Relaxed structures from a DFT study of the etch step (*N)2(*NH)Si(OH) + H2O(g) → (*N)2Si(OH)2···*NH2 (H2O adding across the Si-N back bond (to *NH), with a neighbouring group of the surface as the proton's relay) on β-Si3N4(0001) with 6.0 OH and 6.0 NH per nm²

They can include metastable forms, forms that only their symmetry keeps from distorting, and reference structures, such as a clean host or a free molecule. Many lattices were held, and may come from another functional. Learned potentials proposed many of the starting structures, and made any amorphous part.

A slab (38 H, 60 N, 10 O and 45 Si atoms), relaxed in r2SCAN+rVV10 with the first 60 atoms held:
153
Lattice="13.1581 0 0 -6.5791 11.3953 0 0 0 25" pbc="T T F"
H 10.907 0.976 6
H 6.859 1.361 6
H 1.971 1.461 6
H 4.328 4.775 6
H 0.28 5.159 6
H 8.55 5.26 6
H -2.251 8.573 6
H 6.859 8.958 6
H 1.971 9.058 6
H 4.546 1.866 6.36
H -0.657 2.727 6.36
H 9.269 3.005 6.359
H -2.033 5.664 6.36
H 5.922 6.525 6.36
H 2.689 6.803 6.359
H 4.546 9.463 6.36
H -0.657 10.323 6.36
H -3.89 10.602 6.359
N 8.772 0 7.197
Si 10.487 0.212 7.197
Si 7.731 1.379 7.197
Si 1.52 2.207 7.197
N -0.203 2.392 7.197
N 4.609 2.426 7.197
N 8.752 2.779 7.197
N 2.193 3.798 7.197
Si 3.908 4.011 7.197
Si 1.152 5.177 7.197
Si 8.099 6.006 7.197
N -1.97 6.225 7.197
N 6.376 6.191 7.197
N 2.173 6.577 7.197
N -4.386 7.597 7.197
Si -2.672 7.809 7.197
Si 7.731 8.975 7.197
Si 1.52 9.804 7.197
N -0.203 9.989 7.197
N 4.609 10.023 7.197
N -4.406 10.375 7.197
N 4.386 0 8.649
N 10.985 1.02 8.649
N 1.97 1.372 8.649
N 6.783 1.406 8.649
Si 5.059 1.591 8.649
Si -1.152 2.42 8.649
Si 9.251 3.586 8.649
N -2.193 3.799 8.649
N 4.406 4.818 8.649
N 0.203 5.205 8.649
N 8.549 5.171 8.649
Si -1.52 5.389 8.649
Si 5.427 6.218 8.649
Si 2.672 7.384 8.649
N 4.386 7.597 8.649
N -2.173 8.617 8.649
N 1.97 8.969 8.649
N 6.782 9.003 8.649
Si 5.059 9.188 8.649
Si -1.152 10.017 8.649
Si -3.908 11.183 8.649
N 8.773 0.001 10.125
Si 10.494 0.199 10.099
Si 7.739 1.391 10.099
Si 1.51 2.212 10.1
N -0.218 2.398 10.1
N 4.617 2.409 10.1
N 8.769 2.789 10.1
N 2.194 3.802 10.11
Si 3.914 3.995 10.096
Si 1.16 5.189 10.095
Si 8.085 6.007 10.098
N -1.969 6.206 10.097
N 6.359 6.192 10.098
N 2.183 6.591 10.098
N -4.385 7.596 10.121
Si -2.664 7.797 10.1
Si 7.741 8.986 10.095
Si 1.502 9.807 10.098
N -0.223 9.996 10.101
N 4.61 10.004 10.097
N -4.399 10.391 10.099
N 4.419 4.787 11.546
N 0.216 5.229 11.543
N 8.52 5.17 11.549
N 1.944 8.975 11.549
N 6.791 9.001 11.538
Si 5.074 9.168 11.548
N 11.01 0.986 11.555
N 1.952 1.39 11.552
N 6.803 1.428 11.553
Si 5.078 1.586 11.566
Si -1.158 2.407 11.562
Si 9.248 3.604 11.562
Si -1.504 5.391 11.562
Si 5.415 6.196 11.56
Si 2.66 7.401 11.561
N -2.162 8.591 11.551
Si -1.172 10.005 11.565
Si -3.922 11.206 11.567
N 4.382 0.004 11.657
N -2.189 3.798 11.662
N 4.381 7.586 11.655
N -4.428 10.317 12.928
Si 10.484 0.206 13.018
Si 7.739 1.355 13.018
Si 1.544 2.209 13.031
N -0.172 2.421 12.988
N 4.566 2.442 12.974
N 8.771 2.725 12.967
Si 3.885 4.018 13.011
Si 1.152 5.161 13.005
Si 8.114 6.009 13.019
N -2.021 6.247 12.963
N 6.409 6.21 12.968
N 2.174 6.538 12.971
Si -2.696 7.831 13.025
Si 7.732 8.952 13.001
Si 1.532 9.814 13.016
N -0.166 10.024 12.966
N 4.559 10.007 12.97
N 2.189 3.805 13.108
N 8.764 7.59 13.154
N 2.207 11.391 13.156
H 4.111 1.819 13.644
H 9.539 2.646 13.634
H -0.442 3.191 13.606
H -2.481 5.626 13.63
H 2.951 6.432 13.626
H 6.101 6.92 13.634
H 4.023 9.388 13.584
H -0.481 10.723 13.641
H -3.875 10.514 13.756
H 5.914 9.488 14.04
H 11.884 1.483 14.059
H 6.026 1.956 14.24
H 8.441 4.223 14.244
H 5.257 5.194 14.245
H -0.56 5.753 14.239
H 1.874 8.029 14.236
O 11.028 1.057 14.307
O 6.76 1.323 14.322
O 2.098 1.412 14.324
O 4.335 4.893 14.313
O 0.165 5.109 14.306
O 8.633 5.173 14.321
O -2.226 8.665 14.342
H -1.31 8.975 14.277
O 2.064 8.98 14.316
O 6.709 8.959 14.289
H 1.462 0.877 14.868
H 6.986 10.464 15.527
H 12.599 0.251 15.694
O 0.372 0.005 15.786

A slab (38 H, 60 N, 10 O and 45 Si atoms), relaxed in r2SCAN+rVV10 with the first 60 atoms held:
153
Lattice="13.1581 0 0 -6.5791 11.3953 0 0 0 25" pbc="T T F"
H 10.907 0.976 6
H 6.859 1.361 6
H 1.971 1.461 6
H 4.328 4.775 6
H 0.28 5.159 6
H 8.55 5.26 6
H -2.251 8.573 6
H 6.859 8.958 6
H 1.971 9.058 6
H 4.546 1.866 6.36
H -0.657 2.727 6.36
H 9.269 3.005 6.359
H -2.033 5.664 6.36
H 5.922 6.525 6.36
H 2.689 6.803 6.359
H 4.546 9.463 6.36
H -0.657 10.323 6.36
H -3.89 10.602 6.359
N 8.772 0 7.197
Si 10.487 0.212 7.197
Si 7.731 1.379 7.197
Si 1.52 2.207 7.197
N -0.203 2.392 7.197
N 4.609 2.426 7.197
N 8.752 2.779 7.197
N 2.193 3.798 7.197
Si 3.908 4.011 7.197
Si 1.152 5.177 7.197
Si 8.099 6.006 7.197
N -1.97 6.225 7.197
N 6.376 6.191 7.197
N 2.173 6.577 7.197
N -4.386 7.597 7.197
Si -2.672 7.809 7.197
Si 7.731 8.975 7.197
Si 1.52 9.804 7.197
N -0.203 9.989 7.197
N 4.609 10.023 7.197
N -4.406 10.375 7.197
N 4.386 0 8.649
N 10.985 1.02 8.649
N 1.97 1.372 8.649
N 6.783 1.406 8.649
Si 5.059 1.591 8.649
Si -1.152 2.42 8.649
Si 9.251 3.586 8.649
N -2.193 3.799 8.649
N 4.406 4.818 8.649
N 0.203 5.205 8.649
N 8.549 5.171 8.649
Si -1.52 5.389 8.649
Si 5.427 6.218 8.649
Si 2.672 7.384 8.649
N 4.386 7.597 8.649
N -2.173 8.617 8.649
N 1.97 8.969 8.649
N 6.782 9.003 8.649
Si 5.059 9.188 8.649
Si -1.152 10.017 8.649
Si -3.908 11.183 8.649
N 8.77 0 10.116
Si 10.488 0.202 10.1
Si 7.74 1.392 10.097
Si 1.51 2.213 10.097
N -0.219 2.388 10.102
N 4.618 2.412 10.098
N 8.768 2.79 10.1
N 2.193 3.804 10.109
Si 3.913 3.997 10.095
Si 1.159 5.19 10.097
Si 8.087 6.007 10.099
N -1.969 6.203 10.1
N 6.361 6.196 10.097
N 2.185 6.59 10.097
N -4.385 7.597 10.125
Si -2.663 7.794 10.101
Si 7.742 8.988 10.095
Si 1.501 9.806 10.095
N -0.223 9.993 10.101
N 4.609 10.006 10.098
N -4.397 10.391 10.1
N 1.978 1.398 11.542
N 6.802 1.432 11.549
N 4.424 4.792 11.543
N 0.218 5.232 11.546
N 1.943 8.972 11.545
N 6.791 9.009 11.542
Si 5.072 9.173 11.548
N 10.991 0.987 11.559
Si 5.08 1.59 11.563
Si -1.151 2.391 11.576
Si 9.254 3.601 11.563
N 8.524 5.17 11.551
Si -1.502 5.381 11.565
Si 5.416 6.201 11.557
Si 2.658 7.398 11.561
N -2.163 8.589 11.552
Si -1.172 10.003 11.565
Si -3.915 11.211 11.562
N 4.388 0.004 11.658
N -2.185 3.789 11.667
N 4.381 7.591 11.657
N -4.42 10.326 12.93
Si 10.479 0.21 13.025
Si 7.738 1.354 13.01
Si 1.557 2.22 13.016
N -0.137 2.381 12.953
N 4.579 2.448 12.973
N 8.77 2.727 12.971
Si 3.896 4.024 13.01
Si 1.147 5.152 13.013
Si 8.116 6.012 13.017
N -2.022 6.244 12.964
N 6.413 6.219 12.964
N 2.171 6.537 12.97
Si -2.692 7.827 13.024
Si 7.739 8.961 12.997
Si 1.528 9.813 13.008
N -0.172 10.015 12.97
N 4.567 10.011 12.982
N 2.204 3.813 13.11
N 2.197 11.388 13.123
N 8.764 7.596 13.163
H 4.116 1.827 13.639
H 9.536 2.653 13.641
H -2.471 5.621 13.637
H 2.95 6.428 13.623
H 6.099 6.923 13.632
H 4.008 9.396 13.581
H -0.477 10.729 13.634
H -0.541 2.894 13.732
H -3.812 10.467 13.731
H 5.885 9.479 13.989
H 6.027 1.954 14.229
H 8.44 4.224 14.233
H 5.275 5.194 14.239
H 1.885 8.026 14.213
O 6.76 1.319 14.317
O 2.138 1.441 14.322
O 4.353 4.896 14.315
O 0.18 5.121 14.326
O 8.624 5.175 14.324
H -0.548 5.761 14.253
O -2.222 8.667 14.339
H -1.308 8.986 14.255
O 2.067 8.979 14.306
O 6.708 9.005 14.287
O 10.912 1.039 14.359
H 11.8 0.862 14.714
H 1.512 0.858 14.802
H 6.877 10.458 15.334
O 0.225 0.006 15.598
H 0.211 0.022 16.561

A slab (38 H, 60 N, 10 O and 45 Si atoms), relaxed in r2SCAN+rVV10 with the first 60 atoms held:
153
Lattice="13.1581 0 0 -6.5791 11.3953 0 0 0 25" pbc="T T F"
H 10.907 0.976 6
H 6.859 1.361 6
H 1.971 1.461 6
H 4.328 4.775 6
H 0.28 5.159 6
H 8.55 5.26 6
H -2.251 8.573 6
H 6.859 8.958 6
H 1.971 9.058 6
H 4.546 1.866 6.36
H -0.657 2.727 6.36
H 9.269 3.005 6.359
H -2.033 5.664 6.36
H 5.922 6.525 6.36
H 2.689 6.803 6.359
H 4.546 9.463 6.36
H -0.657 10.323 6.36
H -3.89 10.602 6.359
N 8.772 0 7.197
Si 10.487 0.212 7.197
Si 7.731 1.379 7.197
Si 1.52 2.207 7.197
N -0.203 2.392 7.197
N 4.609 2.426 7.197
N 8.752 2.779 7.197
N 2.193 3.798 7.197
Si 3.908 4.011 7.197
Si 1.152 5.177 7.197
Si 8.099 6.006 7.197
N -1.97 6.225 7.197
N 6.376 6.191 7.197
N 2.173 6.577 7.197
N -4.386 7.597 7.197
Si -2.672 7.809 7.197
Si 7.731 8.975 7.197
Si 1.52 9.804 7.197
N -0.203 9.989 7.197
N 4.609 10.023 7.197
N -4.406 10.375 7.197
N 4.386 0 8.649
N 10.985 1.02 8.649
N 1.97 1.372 8.649
N 6.783 1.406 8.649
Si 5.059 1.591 8.649
Si -1.152 2.42 8.649
Si 9.251 3.586 8.649
N -2.193 3.799 8.649
N 4.406 4.818 8.649
N 0.203 5.205 8.649
N 8.549 5.171 8.649
Si -1.52 5.389 8.649
Si 5.427 6.218 8.649
Si 2.672 7.384 8.649
N 4.386 7.597 8.649
N -2.173 8.617 8.649
N 1.97 8.969 8.649
N 6.782 9.003 8.649
Si 5.059 9.188 8.649
Si -1.152 10.017 8.649
Si -3.908 11.183 8.649
Si 10.486 0.2 10.099
Si 7.741 1.391 10.094
Si 1.51 2.213 10.096
N -0.217 2.387 10.101
N 4.615 2.413 10.096
N 8.766 2.791 10.099
N 2.193 3.803 10.12
Si 3.913 3.999 10.095
Si 1.158 5.192 10.099
Si 8.086 6.007 10.099
N -1.966 6.204 10.101
N 6.36 6.196 10.097
N 2.187 6.589 10.098
N -4.385 7.597 10.122
Si -2.664 7.793 10.101
Si 7.739 8.986 10.097
Si 1.5 9.806 10.095
N -0.225 9.993 10.101
N 4.61 10.007 10.098
N -4.399 10.392 10.101
N 2.189 11.394 10.11
N 1.987 1.397 11.547
N 6.801 1.433 11.544
N 4.422 4.798 11.543
N 1.939 8.971 11.544
N 6.792 9.01 11.542
N 10.979 0.994 11.552
Si 5.083 1.587 11.553
Si -1.162 2.391 11.567
Si 9.25 3.601 11.563
N 0.219 5.231 11.551
N 8.521 5.171 11.55
Si -1.503 5.381 11.568
Si 5.417 6.21 11.558
Si 2.662 7.403 11.56
N -2.167 8.591 11.552
Si 5.075 9.184 11.557
Si -1.171 10 11.566
Si -3.913 11.2 11.565
N 4.388 0.004 11.662
N -2.189 3.791 11.661
N 4.382 7.598 11.659
N -0.137 2.384 12.934
N -4.438 10.339 12.941
Si 10.474 0.225 13.029
Si 7.737 1.354 13.008
Si 1.544 2.238 12.986
N 4.578 2.453 12.959
N 8.766 2.728 12.971
Si 3.902 4.032 13.006
Si 1.143 5.163 13.02
Si 8.115 6.014 13.017
N -2.022 6.244 12.965
N 6.408 6.218 12.969
N 2.178 6.534 12.966
Si -2.695 7.827 13.025
Si 7.729 8.961 13.009
Si 1.529 9.814 13.006
N -0.173 10.012 12.97
N 4.566 10.03 12.98
N 2.205 3.815 13.147
N 2.189 11.388 13.112
N 8.763 7.598 13.154
H 4.131 1.812 13.612
H 9.532 2.646 13.641
H -2.473 5.622 13.638
H 2.949 6.443 13.629
H 6.11 6.943 13.624
H 4.037 9.409 13.598
H -0.478 10.725 13.635
H -0.587 2.767 13.76
H -3.847 10.486 13.754
H 5.93 9.511 14.06
H 6.035 1.976 14.222
H 8.449 4.225 14.231
H 5.278 5.208 14.233
H 1.872 8.035 14.234
O 10.902 1.089 14.33
O 6.75 1.323 14.311
O 2.073 1.412 14.337
O 4.364 4.882 14.321
O 0.191 5.137 14.342
O 8.628 5.177 14.321
H -0.547 5.765 14.277
O -2.225 8.668 14.338
O 6.706 8.949 14.292
H -1.309 8.983 14.257
O 2.065 8.986 14.31
H 11.699 0.782 14.834
H 0.695 0.467 15.112
H 2.248 2.023 15.065
O -0.088 0.189 15.622
H 6.584 10.625 15.689

A slab (38 H, 60 N, 10 O and 45 Si atoms), relaxed in r2SCAN+rVV10 with the first 60 atoms held:
153
Lattice="13.1581 0 0 -6.5791 11.3953 0 0 0 25" pbc="T T F"
H 10.907 0.976 6
H 6.859 1.361 6
H 1.971 1.461 6
H 4.328 4.775 6
H 0.28 5.159 6
H 8.55 5.26 6
H -2.251 8.573 6
H 6.859 8.958 6
H 1.971 9.058 6
H 4.546 1.866 6.36
H -0.657 2.727 6.36
H 9.269 3.005 6.359
H -2.033 5.664 6.36
H 5.922 6.525 6.36
H 2.689 6.803 6.359
H 4.546 9.463 6.36
H -0.657 10.323 6.36
H -3.89 10.602 6.359
N 8.772 0 7.197
Si 10.487 0.212 7.197
Si 7.731 1.379 7.197
Si 1.52 2.207 7.197
N -0.203 2.392 7.197
N 4.609 2.426 7.197
N 8.752 2.779 7.197
N 2.193 3.798 7.197
Si 3.908 4.011 7.197
Si 1.152 5.177 7.197
Si 8.099 6.006 7.197
N -1.97 6.225 7.197
N 6.376 6.191 7.197
N 2.173 6.577 7.197
N -4.386 7.597 7.197
Si -2.672 7.809 7.197
Si 7.731 8.975 7.197
Si 1.52 9.804 7.197
N -0.203 9.989 7.197
N 4.609 10.023 7.197
N -4.406 10.375 7.197
N 4.386 0 8.649
N 10.985 1.02 8.649
N 1.97 1.372 8.649
N 6.783 1.406 8.649
Si 5.059 1.591 8.649
Si -1.152 2.42 8.649
Si 9.251 3.586 8.649
N -2.193 3.799 8.649
N 4.406 4.818 8.649
N 0.203 5.205 8.649
N 8.549 5.171 8.649
Si -1.52 5.389 8.649
Si 5.427 6.218 8.649
Si 2.672 7.384 8.649
N 4.386 7.597 8.649
N -2.173 8.617 8.649
N 1.97 8.969 8.649
N 6.782 9.003 8.649
Si 5.059 9.188 8.649
Si -1.152 10.017 8.649
Si -3.908 11.183 8.649
N 8.773 0.001 10.124
Si 10.494 0.199 10.099
Si 7.739 1.391 10.099
Si 1.51 2.212 10.1
N -0.218 2.398 10.1
N 4.617 2.41 10.1
N 8.769 2.789 10.1
N 2.194 3.802 10.109
Si 3.914 3.995 10.095
Si 1.16 5.189 10.095
Si 8.085 6.007 10.099
N -1.969 6.206 10.097
N 6.359 6.192 10.098
N 2.183 6.59 10.098
N -4.385 7.596 10.122
Si -2.664 7.797 10.1
Si 7.741 8.987 10.095
Si 1.502 9.807 10.097
N -0.223 9.996 10.101
N 4.609 10.004 10.097
N -4.398 10.391 10.099
N 4.419 4.788 11.545
N 0.216 5.229 11.543
N 8.521 5.17 11.55
N 1.944 8.974 11.548
N 6.79 9.002 11.538
Si 5.074 9.168 11.548
N 11.01 0.986 11.555
N 1.953 1.389 11.551
N 6.803 1.429 11.553
Si 5.078 1.587 11.566
Si -1.157 2.405 11.564
Si 9.249 3.603 11.563
Si -1.504 5.39 11.562
Si 5.415 6.196 11.56
Si 2.66 7.401 11.56
N -2.162 8.591 11.551
Si -1.172 10.005 11.565
Si -3.922 11.206 11.567
N 4.383 0.004 11.657
N -2.188 3.797 11.664
N 4.381 7.586 11.655
N -4.427 10.317 12.928
Si 10.483 0.207 13.018
Si 7.739 1.354 13.017
Si 1.546 2.209 13.031
N -0.17 2.416 12.989
N 4.567 2.443 12.973
N 8.771 2.725 12.968
Si 3.885 4.018 13.01
Si 1.151 5.159 13.005
Si 8.114 6.009 13.019
N -2.021 6.248 12.963
N 6.41 6.209 12.968
N 2.173 6.538 12.97
Si -2.696 7.832 13.025
Si 7.732 8.953 13
Si 1.532 9.814 13.015
N -0.167 10.022 12.966
N 4.56 10.008 12.972
N 2.189 3.805 13.108
N 8.763 7.591 13.155
N 2.206 11.39 13.153
H 4.11 1.821 13.643
H 9.541 2.638 13.633
H -0.443 3.183 13.61
H -2.482 5.626 13.63
H 2.95 6.43 13.625
H 6.1 6.918 13.634
H 4.021 9.389 13.584
H -0.482 10.721 13.641
H -3.865 10.505 13.753
H 5.908 9.493 14.027
H 11.882 1.469 14.079
H 6.028 1.955 14.245
H 8.444 4.223 14.243
H 5.257 5.191 14.249
H -0.563 5.751 14.234
H 1.876 8.027 14.23
O 11.015 1.061 14.309
O 6.761 1.32 14.323
O 2.107 1.416 14.323
O 4.334 4.894 14.314
O 0.164 5.109 14.306
O 8.634 5.174 14.321
O -2.226 8.665 14.341
H -1.308 8.973 14.277
O 2.064 8.979 14.314
O 6.706 8.967 14.286
H 1.483 0.864 14.864
H 6.992 10.441 15.488
H 12.66 0.245 15.8
O -6.151 11.366 15.789

A slab (38 H, 60 N, 10 O and 45 Si atoms), relaxed in r2SCAN+rVV10 with the first 60 atoms held:
153
Lattice="13.1581 0 0 -6.5791 11.3953 0 0 0 25" pbc="T T F"
H 10.907 0.976 6
H 6.859 1.361 6
H 1.971 1.461 6
H 4.328 4.775 6
H 0.28 5.159 6
H 8.55 5.26 6
H -2.251 8.573 6
H 6.859 8.958 6
H 1.971 9.058 6
H 4.546 1.866 6.36
H -0.657 2.727 6.36
H 9.269 3.005 6.359
H -2.033 5.664 6.36
H 5.922 6.525 6.36
H 2.689 6.803 6.359
H 4.546 9.463 6.36
H -0.657 10.323 6.36
H -3.89 10.602 6.359
N 8.772 0 7.197
Si 10.487 0.212 7.197
Si 7.731 1.379 7.197
Si 1.52 2.207 7.197
N -0.203 2.392 7.197
N 4.609 2.426 7.197
N 8.752 2.779 7.197
N 2.193 3.798 7.197
Si 3.908 4.011 7.197
Si 1.152 5.177 7.197
Si 8.099 6.006 7.197
N -1.97 6.225 7.197
N 6.376 6.191 7.197
N 2.173 6.577 7.197
N -4.386 7.597 7.197
Si -2.672 7.809 7.197
Si 7.731 8.975 7.197
Si 1.52 9.804 7.197
N -0.203 9.989 7.197
N 4.609 10.023 7.197
N -4.406 10.375 7.197
N 4.386 0 8.649
N 10.985 1.02 8.649
N 1.97 1.372 8.649
N 6.783 1.406 8.649
Si 5.059 1.591 8.649
Si -1.152 2.42 8.649
Si 9.251 3.586 8.649
N -2.193 3.799 8.649
N 4.406 4.818 8.649
N 0.203 5.205 8.649
N 8.549 5.171 8.649
Si -1.52 5.389 8.649
Si 5.427 6.218 8.649
Si 2.672 7.384 8.649
N 4.386 7.597 8.649
N -2.173 8.617 8.649
N 1.97 8.969 8.649
N 6.782 9.003 8.649
Si 5.059 9.188 8.649
Si -1.152 10.017 8.649
Si -3.908 11.183 8.649
Si 10.504 0.195 10.104
Si 7.744 1.378 10.091
Si 1.515 2.189 10.147
N -0.22 2.409 10.103
N 4.618 2.41 10.094
N 8.762 2.784 10.092
N 2.189 3.784 10.115
Si 3.906 3.994 10.095
Si 1.162 5.175 10.093
Si 8.073 6.009 10.097
N -1.968 6.22 10.087
N 6.349 6.186 10.104
N 2.18 6.583 10.092
N 8.77 7.595 10.12
Si -2.669 7.804 10.096
Si 7.744 8.991 10.094
Si 1.507 9.8 10.1
N -0.217 9.994 10.099
N 4.624 10.005 10.103
N -4.385 10.384 10.098
N 2.207 11.389 10.125
N 6.815 1.407 11.54
Si -1.216 2.45 11.503
Si 9.215 3.61 11.548
N 4.37 4.795 11.547
N 0.211 5.212 11.54
N 8.494 5.169 11.548
Si -1.506 5.406 11.541
N -2.155 8.587 11.549
N 1.942 8.96 11.548
N 6.805 9.013 11.545
N 11.02 0.996 11.572
N 1.891 1.343 11.619
Si 5.094 1.597 11.558
N 10.926 3.829 11.604
Si 5.397 6.177 11.567
Si 2.667 7.388 11.555
Si 5.086 9.163 11.556
Si -1.166 10.008 11.561
Si -3.911 11.198 11.571
N 4.391 0.009 11.652
N 4.386 7.585 11.652
N 4.647 2.48 12.948
N -4.345 10.256 12.944
Si 10.486 0.186 13.027
Si 7.741 1.344 13.007
N -0.295 2.662 13.017
N 8.772 2.715 12.952
Si 3.822 3.976 13.003
Si 1.181 5.123 12.996
Si 8.096 5.993 13.023
N -2.012 6.236 12.96
N 6.395 6.194 12.975
N 2.194 6.503 12.955
Si -2.69 7.812 13.013
Si 7.746 8.918 13.001
Si 1.537 9.802 13.013
N -0.165 10.017 12.969
N 4.562 10 12.966
N 2.119 3.705 13.121
N 8.775 7.56 13.148
N 2.207 11.382 13.141
Si 1.469 1.99 13.246
H -0.416 3.62 13.361
H 4.162 1.865 13.618
H 9.516 2.692 13.647
H -2.483 5.612 13.617
H 2.97 6.402 13.613
H 4.055 9.376 13.597
H -3.605 10.223 13.643
H -0.465 10.735 13.631
H -0.875 2.138 13.683
H 6.076 6.886 13.653
O 0.49 0.696 13.943
H -5.566 11.273 13.926
H 6.023 1.95 14.199
H -0.54 5.814 14.179
H 1.88 8.01 14.23
H -1.307 8.988 14.234
H 5.991 9.518 14.156
O 6.762 1.321 14.31
H 8.387 4.222 14.287
O 4.253 4.877 14.306
O 0.162 5.146 14.285
H 5.187 5.138 14.27
O 8.628 5.16 14.324
O -2.22 8.665 14.323
O 6.757 8.93 14.3
O 2.064 8.962 14.31
O 11.028 0.983 14.354
O 2.673 1.605 14.397
H 11.956 0.706 14.545
H 2.373 0.965 15.045

A slab (38 H, 60 N, 10 O and 45 Si atoms), relaxed in r2SCAN+rVV10 with the first 60 atoms held:
153
Lattice="13.1581 0 0 -6.5791 11.3953 0 0 0 25" pbc="T T F"
H 10.907 0.976 6
H 6.859 1.361 6
H 1.971 1.461 6
H 4.328 4.775 6
H 0.28 5.159 6
H 8.55 5.26 6
H -2.251 8.573 6
H 6.859 8.958 6
H 1.971 9.058 6
H 4.546 1.866 6.36
H -0.657 2.727 6.36
H 9.269 3.005 6.359
H -2.033 5.664 6.36
H 5.922 6.525 6.36
H 2.689 6.803 6.359
H 4.546 9.463 6.36
H -0.657 10.323 6.36
H -3.89 10.602 6.359
N 8.772 0 7.197
Si 10.487 0.212 7.197
Si 7.731 1.379 7.197
Si 1.52 2.207 7.197
N -0.203 2.392 7.197
N 4.609 2.426 7.197
N 8.752 2.779 7.197
N 2.193 3.798 7.197
Si 3.908 4.011 7.197
Si 1.152 5.177 7.197
Si 8.099 6.006 7.197
N -1.97 6.225 7.197
N 6.376 6.191 7.197
N 2.173 6.577 7.197
N -4.386 7.597 7.197
Si -2.672 7.809 7.197
Si 7.731 8.975 7.197
Si 1.52 9.804 7.197
N -0.203 9.989 7.197
N 4.609 10.023 7.197
N -4.406 10.375 7.197
N 4.386 0 8.649
N 10.985 1.02 8.649
N 1.97 1.372 8.649
N 6.783 1.406 8.649
Si 5.059 1.591 8.649
Si -1.152 2.42 8.649
Si 9.251 3.586 8.649
N -2.193 3.799 8.649
N 4.406 4.818 8.649
N 0.203 5.205 8.649
N 8.549 5.171 8.649
Si -1.52 5.389 8.649
Si 5.427 6.218 8.649
Si 2.672 7.384 8.649
N 4.386 7.597 8.649
N -2.173 8.617 8.649
N 1.97 8.969 8.649
N 6.782 9.003 8.649
Si 5.059 9.188 8.649
Si -1.152 10.017 8.649
Si -3.908 11.183 8.649
Si 10.502 0.194 10.102
Si 7.746 1.381 10.092
Si 1.517 2.188 10.145
N -0.217 2.405 10.101
N 4.62 2.411 10.095
N 8.764 2.785 10.093
N 2.193 3.782 10.117
Si 3.91 3.994 10.095
Si 1.162 5.17 10.095
Si 8.075 6.008 10.099
N -1.963 6.224 10.088
N 6.35 6.186 10.102
N 2.177 6.581 10.094
N 8.767 7.595 10.117
Si -2.673 7.807 10.095
Si 7.744 8.99 10.094
Si 1.505 9.801 10.099
N -0.218 9.994 10.098
N 4.622 10.004 10.102
N -4.389 10.387 10.097
N 2.206 11.39 10.125
N 6.817 1.409 11.541
Si -1.219 2.448 11.495
N 4.376 4.795 11.547
N 0.214 5.191 11.549
N 8.497 5.171 11.55
Si -1.507 5.414 11.546
N -2.184 8.61 11.54
N 1.943 8.961 11.547
N 6.803 9.017 11.544
N 11.02 0.994 11.57
N 1.897 1.344 11.619
Si 5.097 1.596 11.558
Si 9.221 3.615 11.551
N 10.934 3.829 11.597
Si 5.404 6.18 11.568
Si 2.668 7.39 11.552
Si 5.085 9.163 11.555
Si -1.171 10.007 11.559
Si -3.909 11.195 11.569
N 4.391 0.012 11.653
N 4.386 7.584 11.651
N 8.776 2.715 12.949
N -1.989 6.276 12.922
N -4.35 10.263 12.948
Si 10.485 0.187 13.025
Si 7.744 1.346 13.009
N 4.649 2.475 12.952
N -0.295 2.658 13.012
Si 3.834 3.976 13
Si 1.189 5.124 12.983
Si 8.113 5.992 13.033
N 6.404 6.198 12.971
N 2.198 6.504 12.956
Si -2.688 7.815 13.009
Si 7.744 8.918 13.001
Si 1.533 9.803 13.011
N -0.166 10.017 12.962
N 4.559 10 12.966
N 2.131 3.706 13.123
N 8.774 7.567 13.148
N 2.207 11.382 13.147
Si 1.471 1.988 13.24
H -0.433 3.617 13.329
H 4.157 1.863 13.618
H 2.987 6.395 13.598
H 6.088 6.895 13.647
H 4.049 9.376 13.593
H -3.596 10.204 13.632
H -0.476 10.721 13.634
H -0.88 2.134 13.676
H 9.502 2.723 13.662
H -1.951 5.758 13.792
O 0.493 0.687 13.925
H -5.562 11.264 13.885
H 5.983 9.52 14.145
H 6.025 1.954 14.194
H 1.868 8.002 14.203
O 6.766 1.329 14.313
H 8.328 4.232 14.321
O 4.261 4.879 14.306
O 0.148 5.164 14.281
H 5.191 5.158 14.255
O -2.233 8.669 14.326
H -1.305 8.948 14.266
O 6.751 8.937 14.298
O 2.055 8.953 14.306
O 11.04 0.98 14.352
O 2.649 1.638 14.428
O 8.591 5.162 14.351
H 11.968 0.691 14.529
H 2.378 0.925 15.01
H 0.558 4.835 15.089
